Relaxed crystal structures

Li3Ba4CuAs4 (P63/mmc), relaxed in r2SCAN:
{"group": "P6_3/mmc", "cell": {"a": 9.087, "c": 8.964}, "sites": [["Ba", "2a", 0, 0, 0], ["Ba", "6g", 0.5, 0, 0], ["Li", "6h", 0.1688, 0.3376, 0.25], ["Cu", "2d", "1/3", "2/3", 0.75], ["As", "2c", "1/3", "2/3", 0.25], ["As", "6h", 0.8302, 0.6604, 0.25]]}

Ba4As2O (I4/mmm), relaxed in HSEsol:
{"group": "I4/mmm", "cell": {"a": 5.096, "c": 17.14}, "sites": [["Ba", "4c", 0, 0.5, 0], ["Ba", "4e", 0, 0, 0.175], ["As", "4e", 0, 0, 0.3641], ["O", "2a", 0, 0, 0]]}

BaSrSi4 (Pnma), relaxed in HSEsol:
{"group": "Pnma", "cell": {"a": 8.628, "b": 6.539, "c": 11.2}, "sites": [["Sr", "4c", 0.0116, 0.25, 0.6979], ["Ba", "4c", 0.8398, 0.25, 0.0955], ["Si", "4c", 0.4272, 0.25, 0.0847], ["Si", "4c", 0.1986, 0.25, 0.9613], ["Si", "8d", 0.1995, 0.0676, 0.1445]]}

Ba2Cu2ZnO2Te2 (Cmce), relaxed in HSEsol:
{"group": "Cmce", "cell": {"a": 19.935, "b": 6.05, "c": 6.052}, "sites": [["Ba", "8d", 0.4143, 0, 0], ["Zn", "4a", 0, 0, 0], ["Cu", "8e", 0.25, 0.249, 0.25], ["Te", "8d", 0.1727, 0, 0], ["O", "8f", 0, 0.2165, 0.2165]]}

BaLu2Te4 (Pnma), relaxed in HSEsol:
{"group": "Pnma", "cell": {"a": 13.481, "b": 4.368, "c": 15.877}, "sites": [["Ba", "4c", 0.7618, 0.25, 0.6698], ["Lu", "4c", 0.4182, 0.25, 0.0963], ["Lu", "4c", 0.4421, 0.25, 0.6099], ["Te", "4c", 0.2039, 0.25, 0.158], ["Te", "4c", 0.1258, 0.25, 0.4713], ["Te", "4c", 0.5282, 0.25, 0.7843], ["Te", "4c", 0.4091, 0.25, 0.4247]]}

BaY2Te4 (Pnma), relaxed in HSEsol:
{"group": "Pnma", "cell": {"a": 13.58, "b": 4.424, "c": 16.075}, "sites": [["Ba", "4c", 0.7612, 0.25, 0.6691], ["Y", "4c", 0.4186, 0.25, 0.0965], ["Y", "4c", 0.4403, 0.25, 0.6094], ["Te", "4c", 0.2047, 0.25, 0.1624], ["Te", "4c", 0.1281, 0.25, 0.471], ["Te", "4c", 0.5271, 0.25, 0.784], ["Te", "4c", 0.4089, 0.25, 0.4232]]}
